Relaxed structures from a DFT study of H at the Σ3 (111)[1-10] symmetric tilt grain boundary in bcc Mo

They can include metastable forms and reference structures, such as a clean host or a free molecule. Learned potentials proposed many of the starting structures, and made any amorphous part.

A periodic cell (1 H and 120 Mo atoms), relaxed in r2SCAN with the first 20 atoms held:
121
Lattice="8.9117 0 0 4.4559 7.7178 0 0 0 27.8113" pbc="T T T"
Mo 3.343 1.931 0.007
Mo 7.799 1.931 0.007
Mo 5.571 5.79 0.007
Mo 10.027 5.79 0.007
Mo 1.059 0.777 1.217
Mo 5.514 0.777 1.217
Mo 3.287 4.636 1.217
Mo 7.742 4.636 1.217
Mo 5.517 3.34 1.918
Mo 9.973 3.34 1.918
Mo 7.745 7.199 1.918
Mo 12.201 7.199 1.918
Mo 5.622 3.091 25.906
Mo 10.078 3.091 25.906
Mo 7.85 6.95 25.906
Mo 12.306 6.95 25.906
Mo 1.17 0.511 26.603
Mo 5.626 0.511 26.603
Mo 3.398 4.37 26.603
Mo 7.854 4.37 26.603
Mo 3.286 2.061 2.856
Mo 7.742 2.061 2.856
Mo 5.514 5.92 2.857
Mo 9.97 5.92 2.857
Mo 1.063 0.765 3.789
Mo 5.519 0.765 3.788
Mo 3.291 4.624 3.788
Mo 7.747 4.624 3.79
Mo 5.516 3.343 4.676
Mo 9.973 3.343 4.677
Mo 7.745 7.203 4.677
Mo 12.2 7.202 4.677
Mo 3.289 2.052 5.579
Mo 7.745 2.051 5.579
Mo 5.517 5.911 5.579
Mo 9.973 5.911 5.579
Mo 1.062 0.764 6.5
Mo 5.519 0.764 6.5
Mo 3.291 4.623 6.5
Mo 7.746 4.623 6.497
Mo 5.521 3.336 7.405
Mo 9.975 3.336 7.406
Mo 7.747 7.193 7.406
Mo 12.203 7.194 7.406
Mo 3.291 2.048 8.324
Mo 7.749 2.05 8.325
Mo 5.521 5.908 8.325
Mo 9.976 5.908 8.325
Mo 1.064 0.757 9.229
Mo 5.52 0.758 9.228
Mo 3.293 4.617 9.228
Mo 7.749 4.618 9.232
Mo 5.519 3.32 10.109
Mo 9.983 3.322 10.117
Mo 7.753 7.185 10.117
Mo 12.209 7.182 10.118
Mo 7.751 2.035 11.047
Mo 3.293 2.039 11.053
Mo 5.52 5.898 11.052
Mo 9.985 5.902 11.051
Mo 1.074 0.742 11.991
Mo 5.529 0.736 11.986
Mo 3.299 4.604 11.987
Mo 7.761 4.6 11.959
Mo 5.505 3.298 12.674
Mo 9.986 3.321 12.691
Mo 7.759 7.176 12.694
Mo 12.217 7.178 12.695
Mo 3.333 1.923 13.913
Mo 7.803 1.932 13.906
H 6.888 4.065 13.921
Mo 5.584 5.788 13.919
Mo 10.03 5.789 13.913
Mo 5.594 3.101 15.142
Mo 10.072 3.113 15.127
Mo 7.851 6.973 15.132
Mo 12.306 6.971 15.129
Mo 1.16 0.542 15.832
Mo 5.618 0.54 15.835
Mo 3.383 4.403 15.835
Mo 7.846 4.406 15.864
Mo 3.39 1.818 16.769
Mo 7.845 1.816 16.77
Mo 5.615 5.68 16.778
Mo 10.081 5.68 16.773
Mo 5.614 3.104 17.712
Mo 10.077 3.105 17.705
Mo 7.848 6.969 17.707
Mo 12.303 6.966 17.705
Mo 1.165 0.527 18.594
Mo 5.622 0.527 18.595
Mo 3.394 4.385 18.595
Mo 7.85 4.385 18.592
Mo 3.393 1.812 19.497
Mo 7.851 1.814 19.496
Mo 5.623 5.672 19.498
Mo 10.078 5.671 19.497
Mo 5.623 3.096 20.416
Mo 10.078 3.096 20.416
Mo 7.85 6.954 20.416
Mo 12.306 6.954 20.417
Mo 1.167 0.52 21.322
Mo 5.624 0.52 21.322
Mo 3.396 4.379 21.322
Mo 7.852 4.379 21.325
Mo 3.396 1.801 22.242
Mo 7.852 1.8 22.242
Mo 5.624 5.66 22.242
Mo 10.08 5.66 22.243
Mo 5.625 3.086 23.147
Mo 10.082 3.086 23.146
Mo 7.853 6.946 23.146
Mo 12.309 6.945 23.145
Mo 1.167 0.52 24.033
Mo 5.623 0.52 24.034
Mo 3.395 4.379 24.034
Mo 7.851 4.379 24.033
Mo 3.398 1.795 24.967
Mo 7.855 1.795 24.966
Mo 5.627 5.654 24.966
Mo 10.082 5.654 24.966

A periodic cell (1 H and 120 Mo atoms), relaxed in r2SCAN with the first 20 atoms held:
121
Lattice="8.9117 0 0 4.4559 7.7178 0 0 0 27.8113" pbc="T T T"
Mo 3.343 1.931 0.007
Mo 7.799 1.931 0.007
Mo 5.571 5.79 0.007
Mo 10.027 5.79 0.007
Mo 1.059 0.777 1.217
Mo 5.514 0.777 1.217
Mo 3.287 4.636 1.217
Mo 7.742 4.636 1.217
Mo 5.517 3.34 1.918
Mo 9.973 3.34 1.918
Mo 7.745 7.199 1.918
Mo 12.201 7.199 1.918
Mo 5.622 3.091 25.906
Mo 10.078 3.091 25.906
Mo 7.85 6.95 25.906
Mo 12.306 6.95 25.906
Mo 1.17 0.511 26.603
Mo 5.626 0.511 26.603
Mo 3.398 4.37 26.603
Mo 7.854 4.37 26.603
Mo 3.287 2.059 2.857
Mo 7.743 2.059 2.856
Mo 5.514 5.918 2.857
Mo 9.971 5.918 2.856
Mo 1.064 0.762 3.789
Mo 5.52 0.762 3.788
Mo 3.292 4.621 3.789
Mo 7.748 4.621 3.788
Mo 5.518 3.339 4.677
Mo 9.974 3.34 4.677
Mo 7.747 7.197 4.676
Mo 12.201 7.198 4.677
Mo 3.291 2.047 5.579
Mo 7.747 2.046 5.579
Mo 5.519 5.905 5.579
Mo 9.975 5.905 5.579
Mo 1.065 0.758 6.498
Mo 5.52 0.758 6.499
Mo 3.294 4.616 6.499
Mo 7.749 4.617 6.499
Mo 5.523 3.328 7.404
Mo 9.978 3.327 7.406
Mo 7.749 7.188 7.404
Mo 12.207 7.187 7.406
Mo 3.294 2.041 8.325
Mo 7.752 2.04 8.325
Mo 5.522 5.901 8.325
Mo 9.982 5.898 8.324
Mo 1.068 0.75 9.232
Mo 5.524 0.75 9.227
Mo 3.298 4.607 9.229
Mo 7.752 4.607 9.227
Mo 5.526 3.314 10.116
Mo 9.982 3.315 10.118
Mo 7.76 7.169 10.104
Mo 12.209 7.173 10.118
Mo 5.527 5.885 11.049
Mo 9.989 5.886 11.049
Mo 3.302 2.03 11.05
Mo 7.75 2.032 11.051
Mo 1.074 0.73 11.967
Mo 5.535 0.737 11.985
Mo 3.302 4.59 11.99
Mo 7.758 4.583 11.983
Mo 5.523 3.31 12.692
Mo 9.979 3.309 12.695
Mo 7.788 7.143 12.661
Mo 12.21 7.169 12.694
H 2.048 0.241 13.949
Mo 3.326 1.93 13.923
Mo 7.793 1.93 13.915
Mo 5.565 5.788 13.913
Mo 10.034 5.783 13.911
Mo 5.601 3.12 15.128
Mo 10.058 3.122 15.135
Mo 7.848 6.973 15.131
Mo 12.294 6.98 15.132
Mo 5.609 0.551 15.835
Mo 3.379 4.41 15.836
Mo 7.834 4.409 15.833
Mo 1.144 0.556 15.877
Mo 3.388 1.829 16.78
Mo 7.832 1.831 16.775
Mo 5.614 5.682 16.773
Mo 10.065 5.688 16.768
Mo 5.611 3.115 17.704
Mo 10.066 3.12 17.709
Mo 7.844 6.97 17.71
Mo 12.291 6.972 17.708
Mo 1.159 0.535 18.594
Mo 5.615 0.534 18.596
Mo 3.388 4.395 18.595
Mo 7.843 4.394 18.595
Mo 3.388 1.82 19.499
Mo 7.844 1.821 19.498
Mo 5.616 5.68 19.498
Mo 10.073 5.679 19.498
Mo 5.617 3.102 20.417
Mo 10.074 3.102 20.418
Mo 7.844 6.962 20.417
Mo 12.302 6.962 20.418
Mo 1.163 0.526 21.326
Mo 5.619 0.526 21.323
Mo 3.391 4.384 21.323
Mo 7.847 4.385 21.323
Mo 3.393 1.806 22.243
Mo 7.849 1.806 22.243
Mo 5.621 5.664 22.243
Mo 10.077 5.665 22.243
Mo 5.622 3.09 23.146
Mo 10.078 3.091 23.147
Mo 7.851 6.948 23.148
Mo 12.305 6.949 23.147
Mo 1.165 0.523 24.033
Mo 5.621 0.523 24.034
Mo 3.393 4.382 24.034
Mo 7.849 4.382 24.034
Mo 3.397 1.797 24.966
Mo 7.853 1.797 24.966
Mo 5.625 5.656 24.966
Mo 10.081 5.656 24.967

A periodic cell (1 H and 120 Mo atoms), relaxed in r2SCAN with the first 20 atoms held:
121
Lattice="8.9117 0 0 4.4559 7.7178 0 0 0 27.8113" pbc="T T T"
Mo 3.343 1.931 0.007
Mo 7.799 1.931 0.007
Mo 5.571 5.79 0.007
Mo 10.027 5.79 0.007
Mo 1.059 0.777 1.217
Mo 5.514 0.777 1.217
Mo 3.287 4.636 1.217
Mo 7.742 4.636 1.217
Mo 5.517 3.34 1.918
Mo 9.973 3.34 1.918
Mo 7.745 7.199 1.918
Mo 12.201 7.199 1.918
Mo 5.622 3.091 25.906
Mo 10.078 3.091 25.906
Mo 7.85 6.95 25.906
Mo 12.306 6.95 25.906
Mo 1.17 0.511 26.603
Mo 5.626 0.511 26.603
Mo 3.398 4.37 26.603
Mo 7.854 4.37 26.603
Mo 3.286 2.059 2.857
Mo 7.742 2.059 2.856
Mo 5.514 5.919 2.856
Mo 9.97 5.918 2.855
Mo 1.063 0.763 3.79
Mo 5.519 0.763 3.789
Mo 3.291 4.621 3.788
Mo 7.747 4.621 3.788
Mo 5.517 3.34 4.677
Mo 9.973 3.341 4.675
Mo 7.746 7.198 4.676
Mo 12.2 7.198 4.676
Mo 3.289 2.047 5.579
Mo 7.745 2.047 5.579
Mo 5.517 5.906 5.579
Mo 9.973 5.906 5.579
Mo 1.063 0.759 6.496
Mo 5.519 0.759 6.499
Mo 3.29 4.617 6.499
Mo 7.747 4.617 6.499
Mo 5.52 3.329 7.405
Mo 9.976 3.328 7.405
Mo 7.747 7.189 7.405
Mo 12.204 7.189 7.405
Mo 3.292 2.041 8.324
Mo 7.749 2.041 8.325
Mo 5.52 5.901 8.324
Mo 9.976 5.902 8.325
Mo 1.065 0.75 9.23
Mo 5.521 0.75 9.229
Mo 3.292 4.61 9.228
Mo 7.749 4.61 9.228
Mo 5.524 3.314 10.118
Mo 9.979 3.32 10.113
Mo 7.756 7.17 10.114
Mo 12.204 7.171 10.114
Mo 3.299 2.034 11.044
Mo 7.749 2.035 11.05
Mo 5.523 5.881 11.048
Mo 9.979 5.886 11.056
Mo 1.072 0.723 11.944
Mo 5.528 0.732 11.987
Mo 3.301 4.592 11.989
Mo 7.755 4.59 11.99
Mo 5.525 3.301 12.694
Mo 9.983 3.319 12.692
Mo 7.753 7.16 12.688
Mo 12.213 7.167 12.69
H 1.239 1.65 13.867
Mo 3.336 1.913 13.904
Mo 7.796 1.923 13.91
Mo 5.568 5.783 13.91
Mo 10.025 5.796 13.915
Mo 5.612 3.11 15.13
Mo 7.839 6.968 15.126
Mo 12.297 6.97 15.127
Mo 10.063 3.156 15.163
Mo 5.61 0.548 15.833
Mo 3.389 4.407 15.838
Mo 7.831 4.409 15.84
Mo 1.153 0.549 15.855
Mo 3.389 1.828 16.773
Mo 7.84 1.827 16.774
Mo 5.614 5.679 16.771
Mo 10.071 5.691 16.774
Mo 5.614 3.112 17.707
Mo 10.07 3.118 17.719
Mo 7.843 6.971 17.704
Mo 12.298 6.97 17.704
Mo 1.163 0.533 18.59
Mo 5.617 0.535 18.594
Mo 3.391 4.392 18.596
Mo 7.845 4.392 18.596
Mo 3.39 1.818 19.498
Mo 7.847 1.817 19.498
Mo 5.619 5.679 19.497
Mo 10.075 5.681 19.498
Mo 5.619 3.101 20.418
Mo 10.075 3.1 20.419
Mo 7.847 6.96 20.416
Mo 12.304 6.961 20.416
Mo 1.165 0.524 21.325
Mo 5.621 0.525 21.323
Mo 3.393 4.383 21.323
Mo 7.849 4.383 21.323
Mo 3.395 1.804 22.242
Mo 7.85 1.804 22.243
Mo 5.622 5.663 22.243
Mo 10.078 5.664 22.243
Mo 5.623 3.089 23.146
Mo 10.079 3.09 23.147
Mo 7.852 6.948 23.146
Mo 12.307 6.948 23.146
Mo 1.166 0.522 24.033
Mo 5.622 0.522 24.034
Mo 3.394 4.381 24.034
Mo 7.85 4.381 24.034
Mo 3.398 1.796 24.966
Mo 7.853 1.796 24.966
Mo 5.626 5.656 24.966
Mo 10.081 5.656 24.967

A periodic cell (1 H and 120 Mo atoms), relaxed in r2SCAN with the first 20 atoms held:
121
Lattice="8.9117 0 0 4.4559 7.7178 0 0 0 27.8113" pbc="T T T"
Mo 3.343 1.931 0.007
Mo 7.799 1.931 0.007
Mo 5.571 5.79 0.007
Mo 10.027 5.79 0.007
Mo 1.059 0.777 1.217
Mo 5.514 0.777 1.217
Mo 3.287 4.636 1.217
Mo 7.742 4.636 1.217
Mo 5.517 3.34 1.918
Mo 9.973 3.34 1.918
Mo 7.745 7.199 1.918
Mo 12.201 7.199 1.918
Mo 5.622 3.091 25.906
Mo 10.078 3.091 25.906
Mo 7.85 6.95 25.906
Mo 12.306 6.95 25.906
Mo 1.17 0.511 26.603
Mo 5.626 0.511 26.603
Mo 3.398 4.37 26.603
Mo 7.854 4.37 26.603
Mo 3.283 2.063 2.855
Mo 7.739 2.063 2.855
Mo 5.511 5.922 2.856
Mo 9.967 5.922 2.856
Mo 1.058 0.769 3.788
Mo 5.514 0.769 3.788
Mo 3.286 4.628 3.788
Mo 7.741 4.628 3.788
Mo 5.509 3.349 4.676
Mo 9.965 3.349 4.676
Mo 7.737 7.207 4.676
Mo 12.193 7.207 4.675
Mo 3.279 2.059 5.577
Mo 7.736 2.059 5.577
Mo 5.508 5.917 5.579
Mo 9.963 5.917 5.577
Mo 1.05 0.772 6.497
Mo 5.507 0.773 6.497
Mo 3.279 4.632 6.497
Mo 7.734 4.631 6.497
Mo 5.505 3.345 7.403
Mo 9.962 3.345 7.403
Mo 7.735 7.205 7.402
Mo 12.188 7.205 7.401
Mo 3.275 2.062 8.32
Mo 7.732 2.062 8.322
Mo 5.505 5.919 8.322
Mo 9.959 5.919 8.322
Mo 1.043 0.769 9.224
Mo 5.504 0.771 9.226
Mo 3.276 4.635 9.224
Mo 7.729 4.63 9.226
Mo 5.504 3.338 10.115
Mo 9.959 3.337 10.116
Mo 7.731 7.194 10.111
Mo 12.189 7.196 10.107
Mo 3.27 2.058 11.022
Mo 7.73 2.06 11.049
Mo 9.954 5.911 11.046
Mo 5.505 5.911 11.055
Mo 1.039 0.757 11.975
Mo 5.511 0.753 11.965
Mo 3.277 4.625 11.974
Mo 7.732 4.617 11.991
Mo 5.497 3.323 12.705
Mo 9.955 3.337 12.703
Mo 7.732 7.197 12.681
Mo 12.179 7.191 12.685
Mo 3.298 1.991 13.784
Mo 7.796 1.919 13.907
Mo 5.57 5.777 13.918
Mo 10.028 5.794 13.906
Mo 5.652 3.105 15.144
Mo 10.079 3.1 15.139
Mo 7.843 6.93 15.124
Mo 12.336 6.944 15.117
H 4.03 1.026 15.166
Mo 1.166 0.529 15.834
Mo 3.407 4.381 15.83
Mo 7.858 4.38 15.835
Mo 5.708 0.502 15.862
Mo 3.399 1.818 16.793
Mo 7.878 1.799 16.782
Mo 5.638 5.66 16.78
Mo 10.1 5.661 16.771
Mo 5.641 3.094 17.711
Mo 10.085 3.097 17.71
Mo 7.862 6.942 17.713
Mo 12.331 6.945 17.706
Mo 1.187 0.512 18.596
Mo 5.64 0.511 18.595
Mo 3.411 4.368 18.595
Mo 7.868 4.372 18.599
Mo 3.411 1.799 19.505
Mo 7.867 1.798 19.502
Mo 5.64 5.658 19.501
Mo 10.097 5.661 19.499
Mo 5.636 3.084 20.419
Mo 10.092 3.085 20.42
Mo 7.866 6.944 20.42
Mo 12.321 6.943 20.417
Mo 1.18 0.51 21.325
Mo 5.636 0.51 21.327
Mo 3.408 4.37 21.325
Mo 7.865 4.369 21.325
Mo 3.407 1.793 22.245
Mo 7.862 1.792 22.244
Mo 5.634 5.652 22.244
Mo 10.091 5.652 22.244
Mo 5.633 3.081 23.147
Mo 10.089 3.08 23.147
Mo 7.861 6.938 23.148
Mo 12.317 6.939 23.149
Mo 1.173 0.516 24.035
Mo 5.629 0.516 24.035
Mo 3.401 4.375 24.035
Mo 7.857 4.375 24.035
Mo 3.402 1.793 24.966
Mo 7.857 1.793 24.967
Mo 5.63 5.651 24.968
Mo 10.086 5.652 24.967

A periodic cell (1 H and 120 Mo atoms), relaxed in r2SCAN with the first 20 atoms held:
121
Lattice="8.9117 0 0 4.4559 7.7178 0 0 0 27.8113" pbc="T T T"
Mo 3.343 1.931 0.007
Mo 7.799 1.931 0.007
Mo 5.571 5.79 0.007
Mo 10.027 5.79 0.007
Mo 1.059 0.777 1.217
Mo 5.514 0.777 1.217
Mo 3.287 4.636 1.217
Mo 7.742 4.636 1.217
Mo 5.517 3.34 1.918
Mo 9.973 3.34 1.918
Mo 7.745 7.199 1.918
Mo 12.201 7.199 1.918
Mo 5.622 3.091 25.906
Mo 10.078 3.091 25.906
Mo 7.85 6.95 25.906
Mo 12.306 6.95 25.906
Mo 1.17 0.511 26.603
Mo 5.626 0.511 26.603
Mo 3.398 4.37 26.603
Mo 7.854 4.37 26.603
Mo 3.286 2.066 2.856
Mo 7.742 2.065 2.855
Mo 5.514 5.924 2.855
Mo 9.969 5.924 2.855
Mo 1.063 0.773 3.787
Mo 5.519 0.773 3.787
Mo 3.291 4.632 3.788
Mo 7.747 4.632 3.787
Mo 5.517 3.354 4.675
Mo 9.971 3.354 4.675
Mo 7.744 7.213 4.675
Mo 12.2 7.213 4.674
Mo 3.289 2.065 5.577
Mo 7.744 2.065 5.578
Mo 5.516 5.924 5.577
Mo 9.973 5.925 5.577
Mo 1.062 0.781 6.497
Mo 5.518 0.781 6.497
Mo 3.29 4.64 6.494
Mo 7.746 4.64 6.496
Mo 5.518 3.355 7.403
Mo 9.976 3.355 7.402
Mo 7.747 7.213 7.402
Mo 12.203 7.214 7.405
Mo 3.29 2.071 8.317
Mo 7.747 2.072 8.321
Mo 5.518 5.931 8.32
Mo 9.978 5.931 8.322
Mo 1.066 0.785 9.227
Mo 5.517 0.783 9.228
Mo 3.291 4.642 9.228
Mo 7.749 4.641 9.224
Mo 5.527 3.35 10.111
Mo 9.97 3.349 10.109
Mo 7.752 7.197 10.112
Mo 12.207 7.218 10.116
Mo 3.303 2.047 11.029
Mo 7.75 2.066 11.045
Mo 5.526 5.936 11.042
Mo 9.981 5.931 11.05
Mo 1.069 0.755 11.99
Mo 5.525 0.77 11.992
Mo 7.748 4.625 11.988
Mo 3.315 4.704 11.959
H 2.936 2.99 12.662
Mo 5.541 3.349 12.679
Mo 9.954 3.337 12.695
Mo 7.754 7.188 12.682
Mo 12.211 7.221 12.704
Mo 7.792 1.932 13.908
Mo 5.562 5.786 13.92
Mo 10.034 5.783 13.919
Mo 3.371 1.855 14.041
Mo 5.606 3.078 15.117
Mo 10.076 3.076 15.137
Mo 7.846 6.931 15.117
Mo 12.297 6.93 15.135
Mo 1.154 0.502 15.847
Mo 5.622 0.505 15.846
Mo 7.843 4.368 15.832
Mo 3.386 4.377 15.857
Mo 3.392 1.784 16.799
Mo 7.846 1.792 16.768
Mo 5.624 5.646 16.774
Mo 10.071 5.645 16.776
Mo 5.619 3.078 17.707
Mo 10.073 3.079 17.711
Mo 7.847 6.937 17.706
Mo 12.303 6.94 17.715
Mo 1.162 0.5 18.598
Mo 5.627 0.5 18.599
Mo 3.395 4.361 18.596
Mo 7.849 4.359 18.597
Mo 3.395 1.789 19.502
Mo 7.85 1.791 19.5
Mo 5.624 5.648 19.499
Mo 10.077 5.649 19.499
Mo 5.622 3.076 20.419
Mo 10.079 3.077 20.419
Mo 7.851 6.935 20.418
Mo 12.307 6.934 20.421
Mo 1.168 0.503 21.324
Mo 5.625 0.503 21.324
Mo 3.396 4.363 21.324
Mo 7.852 4.362 21.324
Mo 3.397 1.787 22.245
Mo 7.853 1.788 22.243
Mo 5.626 5.646 22.244
Mo 10.08 5.646 22.244
Mo 5.625 3.076 23.147
Mo 10.082 3.076 23.147
Mo 7.853 6.935 23.147
Mo 12.309 6.935 23.147
Mo 1.167 0.513 24.035
Mo 5.624 0.513 24.035
Mo 3.395 4.372 24.034
Mo 7.851 4.371 24.035
Mo 3.398 1.791 24.967
Mo 7.854 1.791 24.967
Mo 5.626 5.65 24.967
Mo 10.082 5.65 24.967

A periodic cell (1 H and 120 Mo atoms), relaxed in r2SCAN with the first 20 atoms held:
121
Lattice="8.9117 0 0 4.4559 7.7178 0 0 0 27.8113" pbc="T T T"
Mo 3.343 1.931 0.007
Mo 7.799 1.931 0.007
Mo 5.571 5.79 0.007
Mo 10.027 5.79 0.007
Mo 1.059 0.777 1.217
Mo 5.514 0.777 1.217
Mo 3.287 4.636 1.217
Mo 7.742 4.636 1.217
Mo 5.517 3.34 1.918
Mo 9.973 3.34 1.918
Mo 7.745 7.199 1.918
Mo 12.201 7.199 1.918
Mo 5.622 3.091 25.906
Mo 10.078 3.091 25.906
Mo 7.85 6.95 25.906
Mo 12.306 6.95 25.906
Mo 1.17 0.511 26.603
Mo 5.626 0.511 26.603
Mo 3.398 4.37 26.603
Mo 7.854 4.37 26.603
Mo 3.282 2.063 2.855
Mo 7.738 2.063 2.855
Mo 5.51 5.922 2.856
Mo 9.966 5.922 2.855
Mo 1.056 0.769 3.788
Mo 5.512 0.769 3.788
Mo 3.284 4.628 3.788
Mo 7.74 4.628 3.787
Mo 5.507 3.348 4.675
Mo 9.963 3.349 4.675
Mo 7.735 7.207 4.675
Mo 12.191 7.207 4.675
Mo 3.277 2.058 5.577
Mo 7.734 2.059 5.577
Mo 5.505 5.917 5.578
Mo 9.96 5.916 5.577
Mo 1.047 0.772 6.497
Mo 5.504 0.772 6.497
Mo 3.276 4.632 6.497
Mo 7.732 4.631 6.497
Mo 5.503 3.344 7.402
Mo 9.959 3.345 7.403
Mo 7.731 7.205 7.402
Mo 12.185 7.204 7.4
Mo 3.271 2.061 8.319
Mo 7.728 2.062 8.322
Mo 5.501 5.919 8.322
Mo 9.954 5.918 8.322
Mo 1.038 0.768 9.223
Mo 5.499 0.771 9.226
Mo 3.271 4.634 9.224
Mo 7.725 4.631 9.226
Mo 5.5 3.338 10.113
Mo 9.955 3.337 10.115
Mo 7.727 7.195 10.113
Mo 12.183 7.194 10.106
Mo 3.265 2.058 11.022
Mo 7.723 2.06 11.048
Mo 9.949 5.91 11.047
Mo 5.5 5.911 11.054
Mo 1.033 0.756 11.97
Mo 5.508 0.755 11.966
Mo 3.271 4.625 11.975
Mo 7.728 4.617 11.989
Mo 5.493 3.328 12.696
Mo 9.948 3.334 12.703
Mo 7.728 7.199 12.696
Mo 12.177 7.195 12.685
Mo 3.271 1.954 13.777
Mo 7.794 1.921 13.909
Mo 5.578 5.787 13.915
Mo 10.03 5.795 13.903
Mo 5.655 3.123 15.138
Mo 10.081 3.101 15.14
Mo 7.866 6.941 15.134
Mo 12.341 6.942 15.117
H 4.413 1.661 15.176
Mo 1.186 0.528 15.829
Mo 3.403 4.393 15.831
Mo 7.872 4.397 15.836
Mo 5.702 0.476 15.864
Mo 3.394 1.806 16.795
Mo 7.877 1.797 16.776
Mo 5.646 5.664 16.779
Mo 10.108 5.654 16.779
Mo 5.649 3.1 17.716
Mo 10.089 3.098 17.711
Mo 7.871 6.949 17.71
Mo 12.337 6.945 17.706
Mo 1.192 0.515 18.595
Mo 5.645 0.513 18.595
Mo 3.418 4.37 18.597
Mo 7.872 4.372 18.599
Mo 3.417 1.802 19.506
Mo 7.871 1.799 19.5
Mo 5.645 5.661 19.502
Mo 10.102 5.662 19.502
Mo 5.641 3.085 20.421
Mo 10.096 3.086 20.42
Mo 7.869 6.945 20.419
Mo 12.325 6.945 20.417
Mo 1.183 0.512 21.325
Mo 5.64 0.512 21.328
Mo 3.412 4.371 21.326
Mo 7.869 4.37 21.326
Mo 3.409 1.794 22.245
Mo 7.865 1.793 22.244
Mo 5.637 5.653 22.244
Mo 10.094 5.653 22.245
Mo 5.636 3.082 23.148
Mo 10.092 3.081 23.148
Mo 7.863 6.94 23.148
Mo 12.32 6.94 23.149
Mo 1.175 0.516 24.035
Mo 5.631 0.516 24.035
Mo 3.403 4.375 24.035
Mo 7.859 4.375 24.035
Mo 3.403 1.793 24.966
Mo 7.859 1.794 24.967
Mo 5.631 5.652 24.968
Mo 10.086 5.652 24.968

A periodic cell (1 H and 119 Mo atoms), relaxed in r2SCAN with the first 20 atoms held:
120
Lattice="8.9117 0 0 4.4559 7.7178 0 0 0 27.8113" pbc="T T T"
Mo 3.343 1.931 0.007
Mo 7.799 1.931 0.007
Mo 5.571 5.79 0.007
Mo 10.027 5.79 0.007
Mo 1.059 0.777 1.217
Mo 5.514 0.777 1.217
Mo 3.287 4.636 1.217
Mo 7.742 4.636 1.217
Mo 5.517 3.34 1.918
Mo 9.973 3.34 1.918
Mo 7.745 7.199 1.918
Mo 12.201 7.199 1.918
Mo 5.622 3.091 25.906
Mo 10.078 3.091 25.906
Mo 7.85 6.95 25.906
Mo 12.306 6.95 25.906
Mo 1.17 0.511 26.603
Mo 5.626 0.511 26.603
Mo 3.398 4.37 26.603
Mo 7.854 4.37 26.603
Mo 3.284 2.063 2.874
Mo 7.74 2.063 2.873
Mo 5.512 5.922 2.874
Mo 9.969 5.921 2.874
Mo 1.06 0.767 3.808
Mo 5.515 0.768 3.805
Mo 3.289 4.627 3.804
Mo 7.743 4.627 3.804
Mo 5.512 3.346 4.708
Mo 9.968 3.347 4.707
Mo 7.74 7.204 4.705
Mo 12.196 7.204 4.706
Mo 3.285 2.058 5.615
Mo 7.738 2.057 5.613
Mo 5.511 5.912 5.617
Mo 9.968 5.915 5.613
Mo 1.056 0.768 6.539
Mo 5.512 0.767 6.539
Mo 3.284 4.626 6.541
Mo 7.74 4.627 6.541
Mo 7.739 7.2 7.449
Mo 5.512 3.339 7.458
Mo 9.967 3.339 7.451
Mo 12.196 7.201 7.45
Mo 3.291 2.059 8.383
Mo 7.731 2.059 8.383
Mo 5.51 5.902 8.382
Mo 9.968 5.912 8.376
Mo 1.055 0.765 9.285
Mo 5.509 0.775 9.282
Mo 3.29 4.621 9.286
Mo 7.728 4.622 9.284
Mo 9.97 3.34 10.177
Mo 7.743 7.184 10.163
Mo 12.194 7.182 10.171
Mo 5.511 3.332 10.259
Mo 3.315 2.076 11.134
Mo 7.708 2.068 11.121
Mo 5.506 5.863 11.143
Mo 9.967 5.906 11.104
Mo 1.057 0.756 11.979
Mo 5.514 0.776 12.065
Mo 3.319 4.593 12.126
Mo 7.714 4.599 12.101
Mo 9.955 3.312 12.745
Mo 7.727 7.215 12.726
Mo 12.197 7.22 12.74
Mo 5.527 3.287 13.172
Mo 3.308 1.925 13.893
Mo 7.811 1.93 13.869
Mo 10.018 5.798 13.911
Mo 5.561 5.853 13.885
Mo 7.87 6.949 15.125
Mo 12.28 6.935 15.144
Mo 10.091 3.154 15.157
H 6.606 2.562 15.269
Mo 5.619 0.674 15.615
Mo 1.165 0.545 15.748
Mo 3.531 4.32 15.66
Mo 7.742 4.34 15.661
Mo 3.443 1.833 16.695
Mo 7.828 1.831 16.705
Mo 5.632 5.629 16.696
Mo 10.08 5.679 16.742
Mo 5.627 3.097 17.637
Mo 7.861 6.962 17.639
Mo 12.307 6.956 17.648
Mo 10.089 3.111 17.655
Mo 1.172 0.527 18.526
Mo 5.633 0.527 18.544
Mo 3.408 4.376 18.542
Mo 7.856 4.377 18.543
Mo 3.4 1.807 19.442
Mo 7.862 1.809 19.447
Mo 5.632 5.671 19.438
Mo 10.086 5.67 19.435
Mo 5.63 3.093 20.358
Mo 10.086 3.092 20.375
Mo 7.856 6.952 20.371
Mo 12.316 6.951 20.374
Mo 1.175 0.516 21.28
Mo 5.63 0.518 21.275
Mo 3.403 4.378 21.274
Mo 7.857 4.378 21.276
Mo 3.406 1.803 22.204
Mo 7.853 1.803 22.204
Mo 5.63 5.655 22.205
Mo 10.085 5.66 22.206
Mo 5.63 3.085 23.114
Mo 10.086 3.087 23.108
Mo 7.859 6.945 23.108
Mo 12.312 6.945 23.108
Mo 1.17 0.52 24.016
Mo 5.626 0.519 24.02
Mo 3.397 4.379 24.02
Mo 7.855 4.379 24.021
Mo 3.4 1.795 24.947
Mo 7.857 1.795 24.947
Mo 5.628 5.655 24.946
Mo 10.084 5.653 24.946
